Relaxed structures: Fm-3m CrN(100) on Fm-3m GeTe(100)

2 cells of CrN(100) on 2 of GeTe(100), with [011] along [001]; the film is strained by +3.1% and −0.4% in the plane and −1.5% along its normal. The learned potential PET-MAD placed the film on the substrate, for up to three pairs of terminations. DFT then relaxed up to 6 Å on each side of the interface, with the rest of the substrate held and the rest of the film rigid, and the same atoms of each slab alone.

The interface (44 Cr, 16 Ge, 44 N and 16 Te atoms), relaxed in r2SCAN+rVV10:
120
Lattice="4.2036 4.2036 0 -4.2036 4.2036 0 0 0 57.6" pbc="T T F"
Te 0.001 4.084 6.703
Te 0.001 8.287 6.703
Ge -2.101 2.269 6.875
Ge 2.103 2.268 6.875
Ge -0.004 0.091 9.537
Ge -0.004 4.295 9.537
Te -2.101 6.205 9.657
Te 2.103 6.205 9.657
Te 0 0 12.679
Ge -2.102 2.102 12.679
Ge 2.102 2.102 12.679
Te 0 4.204 12.679
Ge 0 0 15.652
Te -2.102 2.102 15.652
Te 2.102 2.102 15.652
Ge 0 4.204 15.652
Te 0 0 18.624
Ge -2.102 2.102 18.624
Ge 2.102 2.102 18.624
Te 0 4.204 18.624
Ge 0 0 21.596
Te -2.102 2.102 21.596
Te 2.102 2.102 21.596
Ge 0 4.204 21.596
Ge -2.105 6.189 24.638
Ge 2.101 6.191 24.638
Te 0 0.104 24.737
Te 0.003 4.309 24.737
Te -2.105 2.21 27.515
Te 2.099 2.208 27.515
Ge -0.006 3.975 27.612
Ge -0.008 8.179 27.612
Cr -0.005 0.224 30.383
Cr -2.104 2.297 30.368
N 0.005 2.3 30.395
Cr 2.1 2.297 30.368
N -2.102 4.404 30.403
Cr -0.005 4.427 30.383
N 2.102 4.404 30.403
N 0.005 6.504 30.395
N -0.074 0.278 32.393
N -2.175 2.378 32.403
Cr -0.073 2.381 32.404
N 2.029 2.378 32.403
Cr -2.171 4.479 32.406
N -0.075 4.481 32.393
Cr 2.033 4.479 32.406
Cr -0.073 6.584 32.404
Cr -0.15 0.354 34.478
N -0.144 2.449 34.488
Cr -2.252 2.456 34.47
Cr 1.952 2.456 34.47
N -2.246 4.551 34.491
Cr -0.15 4.557 34.478
N 1.958 4.551 34.491
N -0.144 6.653 34.488
N -0.214 0.418 36.526
N -2.316 2.52 36.526
Cr -0.214 2.52 36.526
N 1.887 2.52 36.526
Cr -2.316 4.622 36.526
N -0.214 4.622 36.526
Cr 1.887 4.622 36.526
Cr -0.214 6.723 36.526
Cr -0.29 0.494 38.567
Cr -2.392 2.596 38.567
N -0.29 2.596 38.567
Cr 1.811 2.596 38.567
N -2.392 4.698 38.567
Cr -0.29 4.698 38.567
N 1.811 4.698 38.567
N -0.29 6.799 38.567
N -0.367 0.57 40.609
N -2.468 2.672 40.609
Cr -0.367 2.672 40.609
N 1.735 2.672 40.609
Cr -2.468 4.774 40.609
N -0.367 4.774 40.609
Cr 1.735 4.774 40.609
Cr -0.367 6.876 40.609
Cr -0.443 0.646 42.651
Cr -2.544 2.748 42.651
N -0.443 2.748 42.651
Cr 1.659 2.748 42.651
N -2.545 4.85 42.651
Cr -0.443 4.85 42.651
N 1.659 4.85 42.651
N -0.443 6.952 42.651
N -0.519 0.722 44.693
N -2.621 2.824 44.693
Cr -0.519 2.824 44.693
N 1.583 2.824 44.693
Cr -2.621 4.926 44.693
N -0.519 4.926 44.693
Cr 1.583 4.926 44.693
Cr -0.519 7.028 44.693
Cr -0.595 0.799 46.735
Cr -2.697 2.9 46.735
N -0.595 2.9 46.735
Cr 1.507 2.9 46.735
N -2.697 5.002 46.735
Cr -0.595 5.002 46.735
N 1.507 5.002 46.735
N -0.595 7.104 46.735
N -0.671 0.875 48.777
N -2.773 2.976 48.777
Cr -0.671 2.976 48.777
N 1.431 2.976 48.777
Cr -2.773 5.078 48.777
N -0.671 5.078 48.777
Cr 1.431 5.078 48.777
Cr -0.671 7.18 48.777
Cr -0.747 0.951 50.819
Cr -2.849 3.053 50.819
N -0.747 3.053 50.819
Cr 1.355 3.053 50.819
N -2.849 5.154 50.819
Cr -0.747 5.154 50.819
N 1.355 5.154 50.819
N -0.747 7.256 50.819

The strained slab of Fm-3m CrN(100) alone (44 Cr and 44 N atoms), relaxed in r2SCAN+rVV10:
88
Lattice="4.2036 4.2036 0 -4.2036 4.2036 0 0 0 33.6" pbc="T T F"
Cr 0.017 0.185 6.612
Cr -2.085 2.287 6.612
N -0.015 2.319 6.56
Cr 2.119 2.287 6.612
N -2.116 4.421 6.56
Cr 0.017 4.389 6.612
N 2.087 4.421 6.56
N -0.015 6.522 6.56
N -0.096 0.298 8.575
N -2.198 2.4 8.575
Cr -0.063 2.368 8.597
N 2.006 2.4 8.575
Cr -2.165 4.469 8.597
N -0.096 4.502 8.575
Cr 2.039 4.469 8.597
Cr -0.063 6.571 8.597
Cr -0.152 0.354 10.67
Cr -2.254 2.455 10.67
N -0.155 2.459 10.67
Cr 1.95 2.455 10.67
N -2.257 4.561 10.67
Cr -0.152 4.557 10.67
N 1.947 4.561 10.67
N -0.155 6.663 10.67
N -0.226 0.427 12.716
N -2.328 2.529 12.716
Cr -0.226 2.529 12.716
N 1.876 2.529 12.716
Cr -2.328 4.631 12.716
N -0.226 4.631 12.716
Cr 1.876 4.631 12.716
Cr -0.226 6.733 12.716
Cr -0.302 0.504 14.758
Cr -2.404 2.605 14.758
N -0.302 2.605 14.758
Cr 1.8 2.605 14.758
N -2.404 4.707 14.758
Cr -0.302 4.707 14.758
N 1.8 4.707 14.758
N -0.302 6.809 14.758
N -0.378 0.58 16.8
N -2.48 2.681 16.8
Cr -0.378 2.681 16.8
N 1.724 2.681 16.8
Cr -2.48 4.783 16.8
N -0.378 4.783 16.8
Cr 1.724 4.783 16.8
Cr -0.378 6.885 16.8
Cr -0.454 0.656 18.842
Cr -2.556 2.757 18.842
N -0.454 2.757 18.842
Cr 1.648 2.758 18.842
N -2.556 4.859 18.842
Cr -0.454 4.859 18.842
N 1.648 4.859 18.842
N -0.454 6.961 18.842
N -0.53 0.732 20.884
N -2.632 2.834 20.884
Cr -0.53 2.834 20.884
N 1.571 2.834 20.884
Cr -2.632 4.935 20.884
N -0.53 4.935 20.884
Cr 1.571 4.935 20.884
Cr -0.53 7.037 20.884
Cr -0.607 0.808 22.926
Cr -2.708 2.91 22.926
N -0.607 2.91 22.926
Cr 1.495 2.91 22.926
N -2.708 5.011 22.926
Cr -0.606 5.011 22.926
N 1.495 5.011 22.926
N -0.607 7.113 22.926
N -0.683 0.884 24.967
N -2.784 2.986 24.967
Cr -0.683 2.986 24.967
N 1.419 2.986 24.967
Cr -2.784 5.088 24.967
N -0.683 5.088 24.967
Cr 1.419 5.088 24.967
Cr -0.683 7.189 24.967
Cr -0.759 0.96 27.009
Cr -2.861 3.062 27.009
N -0.759 3.062 27.009
Cr 1.343 3.062 27.009
N -2.861 5.164 27.009
Cr -0.759 5.164 27.009
N 1.343 5.164 27.009
N -0.759 7.266 27.009
